Relaxed surfaces of La4Ir2Cl (R-3m)

Miller indices refer to the conventional cell with roughly a = 4.2 Å, c = 42.9 Å. A slab's termination, or an adsorbate's site, needn't be the most stable one. Unless it was free, the lattice is the bulk crystal's, which may come from another functional.

A (0001) slab with N added as an adsorbate (Cl3Ir6La12N), relaxed in RPBE with the first 12 atoms held:
22
Lattice="0 7.3051 0 -6.3264 3.6526 0 0 0 26.3255" pbc="T T F"
La 0 0 6.496
La -2.109 3.653 6.496
La -4.218 7.305 6.496
Ir -4.218 2.435 7.977
Ir 0 2.435 7.977
Ir -2.109 6.088 7.977
La -2.109 1.218 9.554
La -4.218 4.87 9.554
La 0 4.87 9.554
Cl 0 0 11.913
Cl -2.109 3.653 11.913
Cl -4.218 7.305 11.913
La -2.109 6.08 14.232
La -4.218 9.733 14.232
La 0 2.427 14.267
Ir -4.158 4.827 15.746
Ir 0 4.931 15.747
Ir -2.169 8.479 15.746
La 0 0.292 17.504
La -1.849 3.495 17.502
La -4.477 7.147 17.502
N 0 2.427 18.301

A (0001) slab with N added as an adsorbate (Cl3Ir6La12N), relaxed in RPBE with the first 12 atoms held:
22
Lattice="0 7.3051 0 -6.3264 3.6526 0 0 0 26.3255" pbc="T T F"
La 0 0 6.496
La -2.109 3.653 6.496
La -4.218 7.305 6.496
Ir -4.218 2.435 7.977
Ir 0 2.435 7.977
Ir -2.109 6.088 7.977
La -2.109 1.218 9.554
La -4.218 4.87 9.554
La 0 4.87 9.554
Cl 0 0 11.913
Cl -2.109 3.653 11.913
Cl -4.218 7.305 11.913
La -0.054 2.445 14.262
La -2.092 6.097 14.262
La -4.236 9.689 14.262
Ir -4.236 4.86 15.629
Ir -0.018 4.859 15.876
Ir -2.127 8.513 15.876
La -6.209 3.721 17.476
La -2.266 3.721 17.476
La -4.237 7.135 17.476
N -4.238 4.859 18.014
